Relaxed structures: P4/mbm Mo3B2(201) on Pnma ThSe2(101)

2 cells of Mo3B2(201) on 2 of ThSe2(101), with [10-2] along [010]; the film is strained by +1.9% and −1.4% in the plane and +0.0% along its normal. The learned potential PET-MAD placed the film on the substrate, for up to three pairs of terminations. DFT then relaxed up to 6 Å on each side of the interface, with the rest of the substrate held and the rest of the film rigid, and the same atoms of each slab alone.

The interface (48 B, 72 Mo, 64 Se and 32 Th atoms), relaxed in r2SCAN+rVV10:
216
Lattice="8.8648 0 0 0 11.8518 0 0 0 50.4" pbc="T T F"
Se 3.339 11.617 6.658
Se 7.771 11.617 6.658
Th 1.118 11.033 8.335
Th 5.551 11.033 8.335
Se 3.31 8.661 8.634
Se 7.742 8.661 8.634
Se 3.327 5.163 9.298
Se 7.759 5.163 9.298
Se 3.331 0.664 10.036
Se 7.763 0.664 10.036
Th 1.103 7.093 10.072
Th 5.536 7.093 10.072
Se 1.108 9.926 11.127
Se 5.541 9.926 11.127
Th 3.323 3.151 11.536
Th 7.755 3.151 11.536
Se 1.109 4.926 11.977
Se 5.541 4.926 11.977
Se 3.323 7.667 12.494
Se 7.756 7.667 12.494
Se 1.106 1.445 12.79
Se 5.538 1.445 12.79
Th 3.324 10.857 12.804
Th 7.757 10.857 12.804
Se 3.324 4.094 14.412
Se 7.757 4.094 14.412
Th 1.108 6.661 14.383
Th 5.54 6.661 14.383
Se 1.108 9.739 14.747
Se 5.54 9.739 14.747
Se 3.324 0.562 15.309
Se 7.757 0.562 15.309
Th 1.108 2.423 15.797
Th 5.54 2.423 15.797
Se 3.324 7.468 16.13
Se 7.757 7.468 16.13
Se 1.108 5.117 16.947
Se 5.54 5.117 16.947
Th 3.324 10.161 17.279
Th 7.757 10.161 17.279
Se 1.108 0.17 17.767
Se 5.54 0.17 17.767
Se 3.324 2.845 18.329
Se 7.757 2.845 18.329
Th 3.324 5.923 18.694
Th 7.757 5.923 18.694
Se 1.108 8.49 18.665
Se 5.54 8.49 18.665
Th 1.108 1.774 20.217
Th 5.54 1.774 20.217
Se 3.324 11.059 20.246
Se 7.757 11.059 20.246
Se 1.108 4.852 20.581
Se 5.54 4.852 20.581
Se 3.324 7.527 21.144
Se 7.757 7.527 21.144
Th 1.108 9.388 21.631
Th 5.54 9.388 21.631
Se 3.324 2.58 21.964
Se 7.757 2.58 21.964
Se 1.108 0.23 22.781
Se 5.54 0.23 22.781
Th 3.324 5.274 23.113
Th 7.757 5.274 23.113
Se 1.108 7.135 23.601
Se 5.54 7.135 23.601
Se 3.324 9.809 24.164
Se 7.757 9.809 24.164
Th 3.324 1.036 24.528
Th 7.757 1.036 24.528
Se 1.108 3.603 24.499
Se 5.54 3.603 24.499
Se 3.357 6.069 26.035
Se 7.723 6.1 26.037
Th 1.131 8.916 26.002
Th 5.559 8.864 25.986
Se 1.111 0.046 26.3
Se 5.541 0.095 26.254
Se 7.833 2.57 27.306
Th 1.052 4.576 27.295
Se 3.166 2.58 27.378
Th 5.494 4.337 27.384
Se 7.73 9.796 27.706
Se 3.406 9.774 27.764
Se 5.587 7.073 28.344
Se 1.227 7.223 28.394
Th 7.797 0.43 29.491
Th 3.31 0.25 29.626
Se 5.492 2.072 29.86
Th 7.77 7.97 30.023
Th 3.437 7.976 30.086
Se 8.498 5.088 30.232
Se 0.959 10.213 30.417
Se 1.255 2.148 30.489
Se 5.705 10.27 30.465
Se 4.529 5.143 30.706
B 3.144 5.753 32.197
B 7.64 1.337 32.287
B 3.229 11.657 32.261
Mo 0.927 0.16 32.356
Mo 5.349 1.04 32.359
Mo 0.863 6.176 32.439
B 7.66 7.303 32.433
Mo 7.238 5.025 32.49
Mo 5.376 6.897 32.516
Mo 2.837 2.104 32.639
Mo 7.262 10.919 32.57
Mo 2.877 8.022 32.784
Mo 4.676 9.989 32.938
B 6.762 2.756 32.96
Mo 0.258 3 32.995
B 2.288 4.395 33.03
Mo 0.328 9.014 33.019
Mo 4.66 4.048 33.069
B 6.754 8.657 33.081
B 2.338 10.32 33.12
B 1.175 1.432 34.333
B 5.62 11.615 34.302
B 5.599 5.688 34.355
B 1.143 7.367 34.39
Mo 3.239 0.172 34.487
Mo 7.635 1.015 34.501
Mo 3.177 6.078 34.558
Mo 7.662 6.952 34.562
Mo 0.68 5.024 34.744
Mo 5.152 2.075 34.752
Mo 5.136 8.03 34.824
Mo 0.71 10.982 34.803
Mo 2.583 3.103 35.105
Mo 7.037 4.008 35.075
Mo 7.02 9.961 35.108
Mo 2.58 9.053 35.16
B 0.208 2.737 35.28
B 4.662 4.373 35.313
B 0.206 8.675 35.301
B 4.658 10.315 35.277
B 3.496 1.429 36.483
B 7.924 5.68 36.495
B 3.489 7.331 36.496
B 7.921 11.628 36.492
Mo 5.552 0.136 36.629
Mo 1.129 1.061 36.647
Mo 5.56 6.059 36.653
Mo 1.107 6.973 36.67
Mo 7.448 2.078 36.973
Mo 3.021 5.034 36.98
Mo 7.444 8.014 36.984
Mo 3.027 10.974 36.981
Mo 4.918 3.1 37.305
Mo 0.482 4.024 37.305
Mo 4.918 9.026 37.305
Mo 0.482 9.95 37.305
B 2.559 2.748 37.459
B 6.991 4.372 37.46
B 2.559 8.674 37.459
B 6.991 10.298 37.46
B 5.82 1.411 38.658
B 1.391 5.713 38.656
B 5.82 7.336 38.658
B 1.391 11.639 38.656
Mo 7.9 0.134 38.812
Mo 3.459 1.058 38.812
Mo 7.9 6.06 38.812
Mo 3.459 6.984 38.812
Mo 0.925 2.08 39.13
Mo 5.36 5.04 39.129
Mo 0.925 8.006 39.13
Mo 5.36 10.966 39.129
Mo 7.255 3.093 39.458
Mo 2.822 4.03 39.46
Mo 7.255 9.019 39.458
Mo 2.822 9.956 39.46
B 4.885 2.732 39.63
B 0.456 4.387 39.63
B 4.885 8.657 39.63
B 0.456 10.313 39.63
B 8.169 1.404 40.833
B 3.739 5.716 40.833
B 8.169 7.33 40.833
B 3.739 11.642 40.833
Mo 1.371 0.144 41
Mo 5.803 1.051 40.996
Mo 1.371 6.07 41
Mo 5.803 6.977 40.996
Mo 3.255 2.086 41.352
Mo 7.689 5.033 41.351
Mo 3.255 8.012 41.352
Mo 7.689 10.959 41.351
Mo 0.758 3.121 41.587
Mo 5.19 3.999 41.586
Mo 0.758 9.047 41.587
Mo 5.19 9.925 41.586
B 7.223 2.72 41.757
B 2.792 4.399 41.758
B 7.223 8.646 41.757
B 2.792 10.325 41.758
Mo 3.718 0.077 43.08
Mo 8.148 1.119 43.08
Mo 3.718 6.003 43.08
Mo 8.148 7.044 43.08
B 1.639 1.407 43.219
B 6.072 5.718 43.221
B 1.639 7.332 43.219
B 6.072 11.644 43.221
Mo 5.567 2.107 43.449
Mo 1.138 5.015 43.448
Mo 5.567 8.033 43.449
Mo 1.138 10.941 43.448
Mo 3.086 3.214 43.622
Mo 7.518 3.908 43.62
Mo 3.086 9.14 43.622
Mo 7.518 9.834 43.62
B 0.732 2.791 43.869
B 5.166 4.327 43.869
B 0.732 8.717 43.869
B 5.166 10.253 43.869

The slab of Pnma ThSe2(101) alone (64 Se and 32 Th atoms), relaxed in r2SCAN+rVV10:
96
Lattice="8.8648 0 0 0 11.8518 0 0 0 40.32" pbc="T T F"
Se 3.339 11.617 7.37
Se 7.771 11.617 7.37
Th 1.118 11.033 9.046
Th 5.551 11.033 9.046
Se 3.31 8.661 9.346
Se 7.742 8.661 9.346
Se 3.327 5.163 10.01
Se 7.759 5.163 10.01
Se 3.331 0.664 10.747
Se 7.763 0.664 10.747
Th 1.103 7.093 10.784
Th 5.536 7.093 10.784
Se 1.108 9.926 11.839
Se 5.541 9.926 11.839
Th 3.323 3.151 12.247
Th 7.755 3.151 12.247
Se 1.109 4.926 12.688
Se 5.541 4.926 12.688
Se 3.323 7.667 13.206
Se 7.756 7.667 13.206
Se 1.106 1.445 13.502
Se 5.538 1.445 13.502
Th 3.324 10.857 13.515
Th 7.757 10.857 13.515
Se 3.324 4.094 15.123
Se 7.757 4.094 15.123
Th 1.108 6.661 15.095
Th 5.54 6.661 15.095
Se 1.108 9.739 15.459
Se 5.54 9.739 15.459
Se 3.324 0.562 16.021
Se 7.757 0.562 16.021
Th 1.108 2.423 16.509
Th 5.54 2.423 16.509
Se 3.324 7.468 16.841
Se 7.757 7.468 16.841
Se 1.108 5.117 17.658
Se 5.54 5.117 17.658
Th 3.324 10.161 17.991
Th 7.757 10.161 17.991
Se 1.108 0.17 18.479
Se 5.54 0.17 18.479
Se 3.324 2.845 19.041
Se 7.757 2.845 19.041
Th 3.324 5.923 19.405
Th 7.757 5.923 19.405
Se 1.108 8.49 19.376
Se 5.54 8.49 19.376
Th 1.108 1.774 20.929
Th 5.54 1.774 20.929
Se 3.324 11.059 20.958
Se 7.757 11.059 20.958
Se 1.108 4.852 21.293
Se 5.54 4.852 21.293
Se 3.324 7.527 21.855
Se 7.757 7.527 21.855
Th 1.108 9.388 22.343
Th 5.54 9.388 22.343
Se 3.324 2.58 22.675
Se 7.757 2.58 22.675
Se 1.108 0.23 23.493
Se 5.54 0.23 23.493
Th 3.324 5.274 23.825
Th 7.757 5.274 23.825
Se 1.108 7.135 24.313
Se 5.54 7.135 24.313
Se 3.324 9.809 24.875
Se 7.757 9.809 24.875
Th 3.324 1.036 25.239
Th 7.757 1.036 25.239
Se 1.108 3.603 25.21
Se 5.54 3.603 25.21
Se 3.326 6.237 26.814
Se 7.758 6.237 26.814
Th 1.108 8.688 26.845
Th 5.541 8.688 26.844
Se 1.109 0.016 27.127
Se 5.542 0.016 27.126
Se 3.324 2.741 27.651
Se 7.757 2.741 27.651
Th 1.109 4.529 28.091
Th 5.542 4.53 28.091
Se 3.325 9.598 28.503
Se 7.757 9.598 28.503
Th 3.318 0.575 29.575
Th 7.75 0.575 29.575
Se 1.115 7.025 29.557
Se 5.547 7.024 29.558
Se 1.104 2.519 30.27
Se 5.536 2.519 30.27
Se 1.1 10.888 30.98
Se 5.532 10.889 30.98
Th 3.346 8.496 31.262
Th 7.778 8.495 31.262
Se 1.129 7.884 32.907
Se 5.561 7.886 32.908

The strained slab of P4/mbm Mo3B2(201) alone (48 B and 72 Mo atoms), relaxed in r2SCAN+rVV10:
120
Lattice="8.8648 0 0 0 11.8518 0 0 0 25.6" pbc="T T F"
B 7.615 1.316 7.01
B 3.182 5.681 7.01
B 7.615 7.241 7.01
B 3.182 11.607 7.01
Mo 0.842 0.199 7.257
Mo 5.274 0.871 7.256
Mo 0.842 6.125 7.256
Mo 5.274 6.797 7.257
Mo 2.808 2.015 7.394
Mo 7.24 4.981 7.395
Mo 2.808 7.941 7.394
Mo 7.24 10.907 7.395
B 6.702 2.685 7.62
B 2.269 4.311 7.621
B 6.702 8.611 7.62
B 2.269 10.237 7.621
Mo 0.207 2.982 7.78
Mo 4.639 4.014 7.78
Mo 0.207 8.908 7.78
Mo 4.64 9.94 7.78
B 1.125 1.374 9.111
B 5.557 5.622 9.111
B 1.125 7.3 9.111
B 5.557 11.548 9.111
Mo 3.164 0.116 9.303
Mo 7.596 0.954 9.303
Mo 3.164 6.042 9.303
Mo 7.596 6.88 9.303
Mo 5.104 2.015 9.51
Mo 0.671 4.981 9.51
Mo 5.104 7.941 9.51
Mo 0.671 10.907 9.51
Mo 2.543 3.034 9.86
Mo 6.975 3.962 9.86
Mo 2.543 8.96 9.86
Mo 6.975 9.888 9.86
B 0.173 2.681 10.032
B 4.606 4.316 10.032
B 0.173 8.607 10.032
B 4.606 10.242 10.032
B 3.462 1.362 11.229
B 7.894 5.634 11.229
B 3.462 7.288 11.229
B 7.894 11.56 11.229
Mo 5.518 0.074 11.408
Mo 1.085 0.997 11.406
Mo 5.518 6 11.408
Mo 1.085 6.923 11.406
Mo 7.419 2.017 11.734
Mo 2.987 4.979 11.733
Mo 7.419 7.942 11.734
Mo 2.986 10.905 11.733
Mo 4.891 3.037 12.048
Mo 0.455 3.961 12.048
Mo 4.891 8.963 12.048
Mo 0.455 9.887 12.048
B 2.532 2.685 12.203
B 6.964 4.309 12.204
B 2.532 8.611 12.203
B 6.964 10.235 12.204
B 5.793 1.347 13.401
B 1.364 5.65 13.4
B 5.793 7.273 13.401
B 1.364 11.576 13.4
Mo 7.873 0.071 13.555
Mo 3.433 0.995 13.555
Mo 7.873 5.997 13.555
Mo 3.433 6.921 13.555
Mo 0.898 2.017 13.873
Mo 5.333 4.977 13.873
Mo 0.898 7.943 13.873
Mo 5.333 10.903 13.873
Mo 7.228 3.03 14.202
Mo 2.795 3.967 14.203
Mo 7.228 8.956 14.202
Mo 2.795 9.893 14.203
B 4.858 2.668 14.373
B 0.429 4.324 14.374
B 4.858 8.594 14.373
B 0.429 10.25 14.374
B 8.142 1.341 15.577
B 3.712 5.653 15.577
B 8.142 7.267 15.577
B 3.712 11.579 15.577
Mo 1.344 0.081 15.744
Mo 5.776 0.988 15.739
Mo 1.344 6.007 15.744
Mo 5.776 6.914 15.739
Mo 3.228 2.023 16.096
Mo 7.662 4.97 16.095
Mo 3.228 7.949 16.096
Mo 7.662 10.896 16.095
Mo 0.731 3.058 16.33
Mo 5.163 3.936 16.33
Mo 0.731 8.984 16.33
Mo 5.163 9.862 16.33
B 7.197 2.657 16.5
B 2.765 4.336 16.501
B 7.197 8.583 16.5
B 2.765 10.262 16.501
Mo 3.691 0.015 17.824
Mo 8.121 1.056 17.823
Mo 3.691 5.94 17.824
Mo 8.121 6.981 17.823
B 1.612 1.343 17.963
B 6.045 5.655 17.965
B 1.612 7.269 17.963
B 6.045 11.581 17.965
Mo 5.54 2.044 18.192
Mo 1.111 4.952 18.192
Mo 5.54 7.97 18.192
Mo 1.111 10.878 18.192
Mo 3.058 3.151 18.366
Mo 7.491 3.845 18.363
Mo 3.058 9.077 18.366
Mo 7.491 9.771 18.363
B 0.704 2.728 18.612
B 5.139 4.264 18.612
B 0.704 8.654 18.612
B 5.139 10.19 18.612
